Relaxed structures from a DFT study of interstitial H in amorphous Ga-Zn oxide (Ga:Zn = 1:2)

They can include metastable forms and reference structures, such as a clean host or a free molecule. Learned potentials proposed many of the starting structures, and made any amorphous part.

A periodic cell (Ga24O84Zn48), relaxed in r2SCAN:
156
Lattice="12.6194 0 0 0 12.6194 0 0 0 12.6194" pbc="T T T"
O 3.111 0.097 0.047
Zn 2.061 1.853 0.105
O 3.269 3.348 0.135
O 8.655 12.104 0.14
Ga 10.125 0.551 0.266
Ga 2.541 10.903 0.279
Zn 3.409 7.486 0.365
O 6.718 9.465 0.442
Zn 11.699 10.336 0.446
O 1.595 8.374 0.498
O 11.798 3.819 0.893
Zn 7.635 7.739 0.92
Zn 8.391 10.437 1.032
Zn 4.768 0.545 1.073
O 9.432 8.632 1.079
O 2.339 5.996 1.151
Ga 6.12 3.661 1.419
Ga 5.138 9.725 1.379
O 11.667 7.123 1.53
O 0.893 1.452 1.563
Ga 3.238 4.499 1.607
O 5.01 5.083 1.804
O 10.419 1.372 1.901
Ga 1.014 7.076 1.853
O 5.443 2.063 2.016
Ga 12.009 2.355 2.004
O 2.085 10.945 2.046
O 4.449 8.173 2.1
Zn 11.351 5.214 2.177
O 11.812 9.903 2.245
O 5.151 11.397 2.182
O 7.578 3.85 2.516
Ga 10.692 8.489 2.493
Zn 1.618 0.163 2.716
O 7.355 6.988 2.698
O 8.041 10.382 2.936
O 7.919 0.683 3.139
Zn 5.364 6.466 3.124
O 2.909 3.643 3.154
O 0.394 5.59 3.242
Zn 6.779 11.843 3.205
Zn 0.864 10.026 3.262
Ga 8.029 5.382 3.424
Zn 4.244 2.347 3.54
O 9.855 5.388 3.452
O 1.498 7.936 3.499
O 3.412 0.63 3.592
Ga 9.649 1.037 3.621
O 12.023 2.949 3.714
Zn 7.956 8.559 3.731
Zn 7.297 2.367 3.756
Zn 3.456 8.347 3.848
Zn 1.177 3.85 3.942
Zn 3.915 11.441 3.856
O 9.942 8.738 4.151
O 10.548 12.24 4.24
Zn 9.432 10.754 4.299
Zn 10.524 3.888 4.465
O 1.076 12.308 4.494
O 9.149 2.465 4.799
O 6.737 5.407 4.788
Ga 0.753 6.648 4.762
O 4.375 6.92 4.825
O 6.446 8.799 4.855
O 3.3 9.979 4.901
O 5.752 2.246 4.995
O 5.763 11.792 5.037
O 0.328 9.903 5.114
Zn 2.23 0.977 5.246
Zn 12.05 12.093 5.427
O 1.574 2.74 5.519
Zn 6.138 7.096 5.743
O 11.897 7.131 5.748
Zn 11.349 8.964 5.684
O 1.861 5.557 5.757
Ga 6.569 10.299 5.844
Ga 5.414 0.72 6.013
Zn 6.077 3.965 5.965
O 8.354 10.725 5.952
Ga 1.884 9.851 6.072
O 11.051 3.981 6.363
Zn 12.501 2.664 6.492
Zn 3.276 6.725 6.473
O 3.661 0.765 6.607
Zn 2.538 3.94 6.642
O 12.078 0.844 6.834
Zn 9.278 3.197 6.789
O 11.012 10.614 6.752
O 1.92 8.168 6.884
Zn 11.26 5.811 6.973
O 4.43 3.733 7.145
O 7.577 4.057 7.23
O 7.173 7.179 7.39
Ga 9.324 10.639 7.512
O 6.147 9.991 7.595
O 1.739 10.833 7.688
O 6.084 0.678 7.774
Zn 2.951 12.286 8.008
Ga 7.886 5.635 8.123
Zn 10.832 0.624 8.211
O 1.1 3.263 8.152
O 4.152 6.487 8.159
Zn 12.398 10.922 8.161
Zn 4.234 2.165 8.303
O 9.728 5.766 8.261
Ga 0.744 7.873 8.275
Zn 7.883 0.851 8.423
O 0.015 6.194 8.419
O 9.556 2.156 8.454
Ga 7.144 8.693 8.485
O 9.258 12.158 8.502
O 8.939 9.198 8.639
Zn 5.061 4.879 8.651
O 12.064 9.066 8.693
Zn 5.756 11.506 8.73
Ga 0.752 4.71 9.238
O 2.96 1.134 9.342
Zn 1.074 1.661 9.254
O 12.453 12.513 9.364
O 3.949 11.277 9.509
O 6.716 5.505 9.642
Zn 2.466 10.12 9.579
Zn 10.501 8.617 9.738
Zn 3.179 6.879 9.753
O 1.859 8.322 9.827
Ga 10.461 5.407 9.926
O 4.807 3.307 9.959
O 6.155 8.448 10.02
O 2.225 5.203 10.128
Ga 9.253 2.478 10.247
O 11.888 4.282 10.248
O 7.575 1.66 10.303
O 6.761 11.208 10.301
O 9.224 4.236 10.662
Zn 3.86 0.144 10.827
Ga 6.009 6.832 10.819
O 10.219 6.978 10.775
Ga 6.002 2.424 11.041
O 0.716 1.65 11.249
Zn 3.513 4.355 11.184
Ga 0.19 12.438 11.17
Zn 5.785 9.918 11.263
O 4.276 6.556 11.403
Zn 0.783 8.78 11.434
O 1.405 10.931 11.36
Zn 7.349 12.55 11.442
O 10.356 1.762 11.507
Zn 7.769 4.923 11.547
O 11.534 9.187 11.553
O 5.498 0.808 11.773
Zn 11.884 3.057 11.75
O 7.205 6.572 12.168
O 6.63 3.578 12.292
O 4.076 9.898 12.434
Zn 10.706 7.635 12.459
O 11.619 12.129 12.509

A periodic cell (Ga24HO84Zn48, charge -1), relaxed in r2SCAN:
157
Lattice="12.6194 0 0 0 12.6194 0 0 0 12.6194" pbc="T T T"
O 3.026 12.595 0.075
O 8.368 12.169 0.219
Ga 9.886 0.545 0.286
Zn 1.99 1.675 0.268
Zn 11.89 10.307 0.334
O 3.139 3.245 0.387
O 1.544 8.728 0.417
O 6.728 9.409 0.427
Ga 2.436 10.691 0.385
Zn 4.117 6.801 0.8
Zn 7.673 7.695 0.889
Zn 4.705 0.47 0.969
O 11.823 3.757 0.988
O 9.493 8.632 1.035
Zn 8.386 10.403 0.98
O 2.318 5.982 1.237
Ga 5.129 9.748 1.327
Ga 5.903 3.61 1.359
O 11.806 7.112 1.53
Ga 1.16 7.358 1.575
O 0.761 1.14 1.688
O 4.801 5.092 1.755
O 10.271 1.385 1.867
Ga 2.913 4.344 1.918
O 5.353 1.97 1.97
Ga 11.933 2.202 1.986
O 4.429 8.241 2.088
Zn 11.398 5.25 2.184
O 11.886 9.903 2.16
O 2.216 10.893 2.224
O 5.24 11.429 2.155
H 1.542 3.54 2.41
Ga 10.738 8.533 2.449
O 7.353 3.854 2.478
O 7.579 7.031 2.667
O 8.144 10.425 2.914
Zn 1.534 12.609 2.974
Zn 0.937 9.772 3.134
Zn 6.865 11.901 3.156
Ga 7.981 5.378 3.316
O 8.036 0.694 3.362
O 9.798 5.265 3.361
O 1.542 7.73 3.392
Zn 4.382 2.235 3.629
O 3.322 0.662 3.709
Ga 9.803 1.182 3.725
Zn 4.961 5.527 3.723
Zn 8.018 8.594 3.68
Zn 7.393 2.415 3.803
O 11.759 2.521 3.786
O 3.64 4.034 3.801
O 12.549 5.306 3.828
Zn 3.995 11.447 3.766
Zn 0.837 3.592 3.929
Zn 3.607 8.299 3.88
O 10.044 8.762 4.139
Zn 9.499 10.853 4.267
O 10.67 12.313 4.28
Zn 10.651 3.998 4.521
O 6.683 5.337 4.752
Ga 0.738 6.66 4.795
O 6.519 8.837 4.823
O 3.355 9.987 4.823
O 9.166 2.585 4.872
O 0.394 9.606 4.938
O 1.225 12.106 4.92
O 4.392 6.908 5.014
O 5.76 11.799 5.022
O 5.85 2.196 5.063
Zn 2.275 1.029 5.401
O 1.603 2.828 5.505
Zn 12.019 12.291 5.615
Zn 2.971 4.229 5.73
Zn 6.25 7.136 5.672
Zn 11.359 9.025 5.674
Ga 1.822 10.277 5.814
Ga 6.63 10.338 5.823
O 1.932 5.825 5.901
O 8.433 10.737 5.944
Ga 5.456 0.697 6.093
Zn 6.14 3.872 6.079
O 12.15 7.293 6.14
O 11.155 4.002 6.431
O 3.712 0.919 6.738
Zn 3.328 6.935 6.715
O 11.125 10.699 6.748
Zn 0.08 2.827 6.753
Zn 9.366 3.167 6.806
O 12.151 1.014 6.996
O 4.386 3.856 7.071
Zn 11.32 5.803 7.073
O 2.158 8.522 7.076
O 7.66 4.032 7.231
O 7.197 7.126 7.378
O 6.159 9.896 7.54
Ga 9.413 10.635 7.502
O 1.674 11.031 7.528
O 6.28 0.405 7.692
Ga 0.684 7.807 8.024
Ga 7.897 5.595 8.142
Zn 2.96 12.334 8.063
Zn 10.882 0.637 8.331
Zn 3.488 2.53 8.294
O 9.738 5.745 8.296
Zn 12.462 10.873 8.282
Zn 7.96 0.765 8.42
O 1.287 3.143 8.392
O 4.073 6.559 8.438
O 9.548 2.131 8.488
O 0.104 6.11 8.489
Ga 7.193 8.66 8.454
O 12.065 9.011 8.635
O 8.993 9.16 8.579
O 9.36 12.101 8.565
Zn 4.954 4.9 8.679
Zn 2.832 9.617 8.658
Zn 5.74 11.415 8.697
O 3.897 11.08 9.342
Zn 0.966 1.517 9.425
Ga 0.795 4.649 9.369
O 2.864 1.05 9.466
O 12.391 12.464 9.495
O 6.694 5.422 9.615
O 1.86 8.301 9.725
Zn 10.528 8.573 9.739
O 4.571 3.352 9.951
Ga 10.429 5.362 9.972
O 6.218 8.391 10.005
Zn 3.022 6.809 10.052
O 11.829 4.194 10.242
O 7.46 1.672 10.252
Ga 9.149 2.475 10.257
O 6.764 11.136 10.261
O 2.092 5.159 10.489
O 9.152 4.226 10.702
Ga 6.008 6.769 10.763
O 10.2 6.935 10.802
Zn 3.717 12.48 10.836
Ga 5.815 2.375 10.9
Zn 0.834 8.961 11.175
Zn 5.783 9.858 11.242
Ga 12.615 12.464 11.341
O 0.584 1.633 11.426
Zn 3.467 4.277 11.429
Zn 7.193 12.542 11.395
O 4.355 6.376 11.507
O 11.545 9.134 11.457
O 5.351 0.754 11.646
O 10.217 1.777 11.551
Zn 7.65 4.821 11.583
O 1.069 10.981 11.735
Zn 11.775 3.052 11.811
O 6.384 3.534 12.217
O 7.153 6.508 12.176
Zn 10.778 7.638 12.443
O 4.13 10.073 12.396
O 11.27 12.049 12.481

A periodic cell (Ga24HO84Zn48, charge -1), relaxed in HSE06:
157
Lattice="12.6194 0 0 0 12.6194 0 0 0 12.6194" pbc="T T T"
O 3.028 12.607 0.069
O 8.38 12.167 0.209
Ga 9.887 0.548 0.283
Zn 1.981 1.68 0.273
Zn 11.899 10.322 0.326
O 3.128 3.257 0.384
O 1.544 8.725 0.432
O 6.721 9.406 0.435
Ga 2.442 10.714 0.389
Zn 4.105 6.799 0.804
Zn 7.673 7.693 0.887
Zn 4.715 0.467 0.965
O 11.811 3.753 0.993
O 9.492 8.634 1.032
Zn 8.379 10.405 0.98
O 2.312 5.984 1.248
Ga 5.121 9.751 1.324
Ga 5.895 3.615 1.362
O 11.801 7.112 1.532
Ga 1.151 7.354 1.58
O 0.76 1.154 1.699
O 4.796 5.092 1.757
O 10.276 1.379 1.864
Ga 2.908 4.345 1.915
O 5.334 1.983 1.963
Ga 11.929 2.205 1.99
O 4.429 8.248 2.086
O 11.884 9.901 2.148
Zn 11.393 5.251 2.194
O 2.21 10.904 2.221
O 5.239 11.426 2.155
H 1.539 3.526 2.396
Ga 10.74 8.537 2.436
O 7.344 3.857 2.476
O 7.596 7.025 2.664
O 8.144 10.423 2.913
Zn 1.541 12.616 2.976
Zn 0.931 9.768 3.122
Zn 6.865 11.887 3.172
O 8.025 0.699 3.326
Ga 7.978 5.374 3.313
O 9.788 5.245 3.366
O 1.53 7.731 3.391
Zn 4.385 2.234 3.63
O 3.324 0.663 3.722
Ga 9.784 1.168 3.71
Zn 4.952 5.524 3.729
Zn 8.028 8.591 3.676
Zn 7.393 2.412 3.796
O 11.765 2.525 3.782
O 3.633 4.032 3.795
O 12.558 5.308 3.819
Zn 3.997 11.451 3.765
Zn 0.836 3.592 3.932
Zn 3.602 8.301 3.88
O 10.053 8.764 4.125
Zn 9.502 10.839 4.271
O 10.654 12.313 4.274
Zn 10.641 3.975 4.52
O 6.68 5.33 4.745
Ga 0.735 6.655 4.793
O 6.547 8.83 4.837
O 3.344 9.994 4.817
O 9.162 2.562 4.868
O 0.396 9.621 4.932
O 1.219 12.117 4.923
O 4.397 6.916 5.015
O 5.77 11.787 5.028
O 5.854 2.183 5.065
Zn 2.281 1.031 5.407
O 1.598 2.826 5.513
Zn 12.005 12.301 5.605
Zn 2.964 4.224 5.733
Zn 6.258 7.128 5.669
Zn 11.373 9.018 5.669
Ga 1.814 10.304 5.798
Ga 6.642 10.33 5.83
O 1.942 5.828 5.884
O 8.437 10.736 5.948
Ga 5.461 0.685 6.093
Zn 6.143 3.86 6.078
O 12.141 7.282 6.117
O 11.146 4.007 6.429
O 3.722 0.909 6.739
Zn 3.32 6.942 6.713
O 11.122 10.694 6.747
Zn 0.071 2.821 6.759
Zn 9.369 3.163 6.807
O 12.121 1.015 6.991
O 4.389 3.853 7.074
Zn 11.319 5.808 7.075
O 2.151 8.518 7.086
O 7.663 4.035 7.225
O 7.204 7.117 7.381
O 6.173 9.884 7.54
Ga 9.416 10.632 7.502
O 1.681 11.031 7.519
O 6.288 0.386 7.684
Ga 7.9 5.589 8.143
Ga 0.696 7.815 8.053
Zn 2.967 12.332 8.067
Zn 10.874 0.632 8.343
Zn 3.504 2.523 8.298
O 9.736 5.739 8.303
Zn 12.469 10.874 8.268
Zn 7.959 0.763 8.425
O 1.263 3.15 8.404
O 4.072 6.555 8.434
O 9.538 2.126 8.495
O 0.116 6.114 8.476
Ga 7.203 8.648 8.452
O 12.07 9.013 8.635
O 8.993 9.162 8.577
O 9.354 12.094 8.56
Zn 4.954 4.9 8.68
Zn 2.83 9.618 8.651
Zn 5.75 11.395 8.698
O 3.9 11.084 9.334
Zn 0.974 1.529 9.445
Ga 0.787 4.659 9.373
O 2.864 1.052 9.462
O 12.395 12.467 9.494
O 6.696 5.42 9.61
O 1.864 8.307 9.734
Zn 10.534 8.58 9.742
O 4.576 3.349 9.958
Ga 10.419 5.366 9.979
Zn 3.03 6.809 10.049
O 6.233 8.381 10.002
O 7.458 1.68 10.255
Ga 9.143 2.478 10.258
O 11.829 4.22 10.258
O 6.756 11.14 10.274
O 2.089 5.164 10.482
O 9.15 4.225 10.702
Ga 6.018 6.762 10.759
O 10.208 6.938 10.8
Zn 3.729 12.485 10.833
Ga 5.819 2.381 10.909
Zn 0.848 8.958 11.199
Zn 5.805 9.84 11.25
Ga 12.611 12.466 11.335
O 0.575 1.631 11.431
Zn 3.459 4.281 11.424
Zn 7.198 12.549 11.393
O 4.367 6.387 11.505
O 11.555 9.133 11.46
O 5.357 0.761 11.647
O 10.204 1.787 11.554
Zn 7.656 4.816 11.6
Zn 11.764 3.061 11.813
O 1.065 10.99 11.755
O 6.385 3.534 12.225
O 7.171 6.513 12.161
Zn 10.777 7.649 12.44
O 4.127 10.087 12.4
O 11.265 12.056 12.467

A periodic cell (Ga24HO84Zn48, charge +1), relaxed in r2SCAN:
157
Lattice="12.6194 0 0 0 12.6194 0 0 0 12.6194" pbc="T T T"
O 3.157 0.126 0.011
O 3.247 3.197 0.229
O 8.454 12.169 0.213
Ga 9.938 0.593 0.3
Zn 1.995 1.733 0.27
Zn 11.742 10.336 0.356
Ga 2.608 11.012 0.353
Zn 3.421 7.464 0.5
O 6.723 9.43 0.459
O 1.551 8.317 0.693
Zn 7.68 7.718 0.928
Zn 4.856 0.566 0.962
O 11.868 3.743 0.988
Zn 8.384 10.428 1.01
O 2.335 5.858 1.086
O 9.465 8.643 1.079
Ga 6.131 3.617 1.448
Ga 5.154 9.715 1.399
Ga 3.265 4.414 1.643
O 11.651 7.03 1.565
O 0.842 1.22 1.729
O 10.32 1.399 1.919
O 5.011 5.027 1.888
Ga 0.979 6.783 1.866
O 5.435 2.016 2.042
Ga 11.978 2.226 2.038
O 5.212 11.432 2.143
Zn 11.258 5.132 2.188
O 4.457 8.184 2.175
O 11.91 9.862 2.171
O 2.266 10.948 2.162
O 7.594 3.817 2.537
Ga 10.732 8.499 2.476
Zn 1.159 9.426 2.481
O 7.397 6.976 2.719
O 8.107 10.403 2.935
Zn 1.55 12.614 2.983
O 2.891 3.6 3.216
Zn 5.396 6.446 3.189
Zn 6.822 11.843 3.186
O 7.932 0.689 3.266
O 0.35 5.454 3.299
Ga 8.039 5.359 3.442
O 9.863 5.331 3.514
O 1.599 7.728 3.452
Zn 4.24 2.272 3.553
Ga 9.662 1.071 3.673
Zn 8.007 8.57 3.713
O 3.3 0.62 3.787
Zn 7.314 2.385 3.842
O 11.987 2.751 3.783
Zn 4.027 11.458 3.778
Zn 1.102 3.658 3.879
Zn 3.502 8.351 3.967
O 10.001 8.77 4.143
H 12.483 10.43 4.249
O 10.652 12.273 4.215
Zn 9.477 10.796 4.295
Zn 10.58 3.853 4.531
O 0.284 9.704 4.738
O 6.736 5.403 4.79
Ga 0.753 6.589 4.758
O 3.27 10.056 4.839
O 9.174 2.466 4.879
O 4.417 6.945 4.932
O 6.515 8.819 4.853
O 1.089 12.187 4.909
O 5.735 2.253 5.024
O 5.763 11.792 5.029
Zn 2.246 1.076 5.425
O 1.583 2.849 5.615
Zn 11.323 8.944 5.746
Ga 1.716 10.512 5.669
Zn 11.857 12.44 5.657
Zn 6.207 7.121 5.765
O 11.976 7.164 5.811
Ga 6.63 10.326 5.842
O 1.915 5.778 5.895
Ga 5.443 0.717 6.049
Zn 6.127 3.966 6.005
O 8.418 10.778 5.958
Zn 2.772 4.16 6.313
O 11.086 4.046 6.411
Zn 3.309 6.979 6.617
O 3.709 0.876 6.741
O 11.115 10.68 6.69
Zn 12.593 2.86 6.752
Zn 9.326 3.215 6.855
Zn 11.264 5.87 7.044
O 12.121 1.034 7.052
O 4.454 3.822 7.15
O 2.096 8.469 7.157
O 7.61 4.051 7.266
O 7.196 7.155 7.422
Ga 9.413 10.653 7.505
O 1.619 11.03 7.451
O 6.161 9.925 7.561
O 6.238 0.513 7.698
Zn 2.861 12.334 8.066
Ga 7.881 5.619 8.185
Zn 3.949 2.305 8.299
O 9.728 5.775 8.303
O 4.089 6.56 8.319
Ga 0.764 7.865 8.325
Zn 12.437 10.875 8.268
Zn 10.897 0.65 8.434
Zn 7.962 0.799 8.397
O 1.095 3.211 8.38
O 9.58 2.149 8.499
O 0.053 6.182 8.461
Ga 7.207 8.692 8.484
O 12.005 9.02 8.59
O 9.004 9.197 8.592
Zn 2.846 9.633 8.607
O 9.357 12.121 8.563
Zn 5.012 4.95 8.709
Zn 5.724 11.461 8.667
O 3.864 11.116 9.314
O 2.915 1.103 9.44
Zn 1.011 1.6 9.417
Ga 0.741 4.72 9.352
O 12.463 12.445 9.506
O 6.679 5.502 9.687
Zn 10.526 8.601 9.771
O 4.721 3.307 9.946
O 1.867 8.37 9.863
Ga 10.415 5.429 9.988
Zn 3.131 6.872 9.96
O 6.275 8.45 10.044
O 7.529 1.658 10.254
Ga 9.184 2.504 10.264
O 2.185 5.194 10.313
O 6.669 11.19 10.278
O 11.855 4.349 10.365
O 9.153 4.257 10.663
O 10.115 6.996 10.819
Zn 3.875 12.595 10.756
Ga 6.012 6.868 10.871
Ga 5.954 2.409 10.982
Zn 3.326 4.046 11.191
Zn 5.769 9.874 11.278
Ga 0.077 12.442 11.345
O 0.63 1.632 11.415
Zn 7.301 12.534 11.375
O 4.301 6.78 11.514
Zn 0.939 8.89 11.484
O 11.617 9.095 11.522
O 10.254 1.815 11.564
Zn 7.69 4.886 11.577
O 5.462 0.777 11.678
Zn 11.808 3.066 11.806
O 1.125 10.947 11.865
O 7.161 6.519 12.246
O 6.57 3.508 12.299
Zn 10.758 7.614 12.468
O 4.074 9.944 12.482
O 11.342 12.111 12.507

A periodic cell (Ga24HO84Zn48, charge +1), relaxed in HSE06:
157
Lattice="12.6194 0 0 0 12.6194 0 0 0 12.6194" pbc="T T T"
O 3.156 0.139 0.001
O 3.223 3.207 0.233
O 8.47 12.163 0.204
Ga 9.941 0.596 0.299
Zn 1.982 1.734 0.274
Ga 2.612 11.031 0.34
Zn 11.751 10.357 0.36
Zn 3.426 7.443 0.511
O 6.717 9.43 0.466
O 1.553 8.303 0.689
Zn 7.671 7.715 0.927
Zn 4.861 0.56 0.957
O 11.853 3.74 0.994
Zn 8.378 10.425 1.01
O 2.331 5.855 1.104
O 9.465 8.641 1.086
Ga 6.118 3.622 1.448
Ga 5.143 9.724 1.39
O 11.655 7.034 1.571
O 0.836 1.233 1.74
Ga 3.258 4.409 1.65
O 10.324 1.392 1.919
O 5 5.026 1.893
Ga 0.978 6.78 1.875
O 5.42 2.025 2.03
Ga 11.972 2.23 2.043
O 2.261 10.956 2.141
O 5.215 11.431 2.144
Zn 11.262 5.138 2.197
O 4.453 8.197 2.168
O 11.919 9.86 2.172
Zn 1.173 9.418 2.433
O 7.577 3.821 2.534
Ga 10.74 8.502 2.469
O 7.398 6.971 2.717
O 8.109 10.4 2.935
Zn 1.554 12.613 2.975
O 7.926 0.69 3.237
O 2.892 3.6 3.222
Zn 5.396 6.436 3.205
Zn 6.827 11.834 3.197
O 0.354 5.468 3.304
Ga 8.035 5.356 3.436
O 1.593 7.738 3.449
Zn 4.239 2.267 3.549
O 9.851 5.312 3.509
Ga 9.649 1.063 3.662
Zn 8.015 8.567 3.704
O 3.299 0.619 3.791
Zn 7.315 2.379 3.83
O 11.988 2.773 3.773
Zn 4.038 11.464 3.782
Zn 1.103 3.671 3.89
Zn 3.5 8.351 3.965
O 10.01 8.768 4.133
H 12.491 10.392 4.214
O 10.633 12.272 4.21
Zn 9.476 10.786 4.299
Zn 10.567 3.84 4.537
O 6.734 5.401 4.783
Ga 0.756 6.602 4.76
O 0.282 9.706 4.757
O 3.258 10.064 4.826
O 9.166 2.451 4.871
O 4.428 6.964 4.939
O 6.544 8.817 4.864
O 1.083 12.197 4.899
O 5.743 2.243 5.024
O 5.774 11.786 5.036
Zn 2.248 1.081 5.423
O 1.577 2.849 5.626
Ga 1.712 10.536 5.649
Zn 11.849 12.425 5.644
Zn 11.325 8.935 5.739
Zn 6.227 7.122 5.762
O 11.973 7.154 5.807
Ga 6.643 10.322 5.846
O 1.932 5.787 5.872
Ga 5.45 0.711 6.048
Zn 6.128 3.958 6.002
O 8.423 10.78 5.963
Zn 2.765 4.163 6.31
O 11.074 4.044 6.413
Zn 3.311 6.982 6.629
O 3.717 0.867 6.732
O 11.111 10.668 6.698
Zn 12.58 2.846 6.759
Zn 9.325 3.213 6.863
O 12.08 1.027 7.035
O 4.451 3.816 7.147
Zn 11.267 5.864 7.052
O 2.099 8.457 7.181
O 7.611 4.06 7.261
O 7.205 7.15 7.43
O 1.628 11.029 7.433
Ga 9.415 10.654 7.508
O 6.177 9.917 7.559
O 6.235 0.508 7.696
Zn 2.875 12.326 8.06
Ga 7.885 5.616 8.188
Zn 3.976 2.286 8.292
O 9.726 5.768 8.315
O 4.089 6.545 8.329
Ga 0.769 7.867 8.344
Zn 12.45 10.876 8.255
Zn 10.886 0.647 8.438
Zn 7.956 0.8 8.408
O 1.051 3.215 8.398
O 9.567 2.148 8.51
O 0.064 6.184 8.458
Ga 7.218 8.687 8.483
O 12.021 9.027 8.613
O 9.006 9.202 8.592
Zn 2.847 9.628 8.611
O 9.348 12.118 8.561
Zn 5.013 4.938 8.707
Zn 5.732 11.444 8.666
O 3.868 11.117 9.305
O 2.917 1.102 9.428
Zn 1.02 1.608 9.432
Ga 0.729 4.726 9.365
O 12.461 12.45 9.502
O 6.68 5.499 9.684
Zn 10.529 8.613 9.778
O 1.873 8.365 9.874
O 4.725 3.294 9.95
Ga 10.404 5.435 10.001
Zn 3.127 6.858 9.969
O 6.286 8.446 10.038
O 7.529 1.666 10.264
Ga 9.18 2.509 10.269
O 2.181 5.18 10.315
O 6.667 11.197 10.284
O 11.85 4.376 10.387
O 9.152 4.257 10.674
Zn 3.877 12.601 10.749
O 10.129 7.004 10.821
Ga 6.017 6.867 10.861
Ga 5.956 2.406 10.99
Zn 3.328 4.032 11.186
Zn 5.794 9.864 11.28
Ga 0.072 12.446 11.334
O 0.622 1.63 11.417
Zn 7.308 12.538 11.374
O 4.313 6.791 11.513
Zn 0.938 8.897 11.486
O 11.62 9.105 11.539
O 10.245 1.822 11.569
Zn 7.682 4.882 11.581
O 5.467 0.778 11.677
Zn 11.797 3.076 11.811
O 1.125 10.96 11.865
O 7.179 6.532 12.222
O 6.553 3.516 12.301
Zn 10.757 7.627 12.471
O 4.081 9.977 12.475
O 11.343 12.121 12.497

A periodic cell (Ga24HO84Zn48, charge +1), relaxed in r2SCAN:
157
Lattice="12.6194 0 0 0 12.6194 0 0 0 12.6194" pbc="T T T"
O 3.091 0.084 0.048
Zn 2.082 1.884 0.075
O 8.687 12.023 0.084
Ga 10.161 0.466 0.179
O 3.27 3.389 0.151
Ga 2.559 10.832 0.239
Zn 3.497 7.452 0.369
O 1.707 8.504 0.414
O 6.752 9.419 0.465
Zn 11.788 10.32 0.48
Zn 4.781 0.495 1.043
O 11.761 3.795 0.967
Zn 7.646 7.692 0.967
Zn 8.416 10.393 1.027
O 2.28 6.045 1.216
O 9.479 8.585 1.158
Ga 5.175 9.719 1.4
Ga 6.107 3.625 1.467
O 0.981 1.64 1.627
Ga 3.229 4.536 1.612
O 11.783 7.166 1.624
Ga 1.08 7.343 1.748
O 10.479 1.194 1.811
O 5.012 5.092 1.789
O 5.463 1.992 2.015
Ga 11.977 2.306 2.042
O 2.092 10.95 1.996
O 4.424 8.177 2.098
Zn 11.358 5.253 2.161
O 5.23 11.401 2.194
O 11.824 10.006 2.319
Zn 1.759 0.212 2.543
O 7.548 3.806 2.578
Ga 10.748 8.536 2.564
O 7.343 6.963 2.734
O 8.05 10.376 2.931
O 3 3.662 3.175
Zn 5.372 6.416 3.174
Zn 6.872 11.938 3.165
H 11.16 11.97 3.307
O 8.138 0.666 3.367
O 9.834 5.435 3.425
Zn 0.855 10.374 3.39
Zn 4.276 2.296 3.536
Ga 8.02 5.343 3.463
O 1.428 7.708 3.547
O 3.416 0.581 3.593
Ga 9.864 1.33 3.689
O 12.607 5.133 3.719
Zn 7.979 8.535 3.727
O 11.479 2.417 3.807
Zn 3.377 8.272 3.831
Zn 7.354 2.338 3.874
Zn 4.022 11.409 3.875
Zn 1.409 3.921 4.13
O 10.656 12.184 4.112
O 9.969 8.789 4.204
O 0.908 12.303 4.248
Zn 9.338 10.791 4.333
Zn 10.696 4.077 4.507
O 6.709 5.395 4.815
Ga 0.656 6.502 4.826
O 4.378 6.924 4.831
O 3.223 9.95 4.818
O 9.064 2.611 4.925
O 6.509 8.791 4.895
O 5.724 2.219 5.007
O 5.787 11.786 5.021
Zn 2.157 0.84 5.164
O 0.34 9.929 5.202
O 1.522 2.608 5.524
Zn 12.128 11.981 5.555
O 1.886 5.419 5.741
Zn 11.347 8.957 5.734
Zn 6.144 7.094 5.775
Ga 6.602 10.31 5.846
O 11.914 7.146 5.881
Ga 5.361 0.696 6.008
Zn 6.064 3.938 5.985
O 8.37 10.825 5.991
Ga 1.928 9.752 6.11
O 11.068 4.002 6.418
O 3.591 0.608 6.509
Zn 12.432 2.62 6.481
Zn 3.289 6.598 6.454
Zn 2.501 3.773 6.75
O 11.998 0.804 6.803
Zn 9.245 3.228 6.793
O 11.011 10.615 6.801
O 1.945 8.071 6.88
Zn 11.234 5.808 7.071
O 4.413 3.638 7.175
O 7.521 4.061 7.298
O 7.192 7.18 7.418
O 6.177 9.998 7.593
Ga 9.32 10.661 7.568
O 1.764 10.769 7.699
O 6.024 0.713 7.791
Zn 2.96 12.257 8.014
O 4.205 6.424 8.126
O 1.06 3.234 8.157
Ga 7.875 5.635 8.169
Zn 12.426 10.877 8.216
Zn 10.823 0.628 8.26
O 9.715 5.751 8.345
Ga 0.756 7.825 8.271
Zn 7.863 0.896 8.408
Zn 4.372 2.094 8.376
O 9.554 2.175 8.454
O 0.021 6.164 8.475
Ga 7.151 8.694 8.502
O 9.227 12.184 8.539
Zn 5.1 4.816 8.648
O 12.094 9.03 8.747
O 8.955 9.192 8.656
Zn 5.775 11.5 8.736
O 2.993 1.114 9.33
Zn 1.12 1.662 9.275
Ga 0.757 4.678 9.277
O 12.479 12.509 9.338
Zn 2.554 10.054 9.542
O 3.979 11.265 9.501
O 6.72 5.479 9.686
Zn 3.228 6.827 9.712
Zn 10.501 8.563 9.743
O 1.912 8.274 9.796
O 4.852 3.272 9.996
Ga 10.466 5.376 10.001
O 6.145 8.429 10.021
O 2.278 5.15 10.091
O 7.59 1.644 10.316
Ga 9.267 2.467 10.253
O 11.912 4.271 10.319
O 6.808 11.155 10.273
Zn 3.858 0.112 10.834
O 9.252 4.202 10.758
Ga 6.034 6.82 10.837
O 10.255 6.963 10.83
Ga 6.03 2.387 11.092
Ga 0.25 12.413 11.136
Zn 3.574 4.352 11.183
O 0.742 1.635 11.252
Zn 0.799 8.807 11.328
Zn 5.832 9.9 11.277
O 1.458 10.903 11.293
O 10.406 1.7 11.447
O 4.293 6.526 11.409
Zn 7.383 12.508 11.402
Zn 7.761 4.889 11.591
O 11.574 9.158 11.615
O 5.517 0.749 11.767
Zn 11.877 3.026 11.805
O 7.248 6.573 12.171
O 6.636 3.545 12.343
O 4.15 9.921 12.435
Zn 10.703 7.643 12.511
O 11.702 12.087 12.48
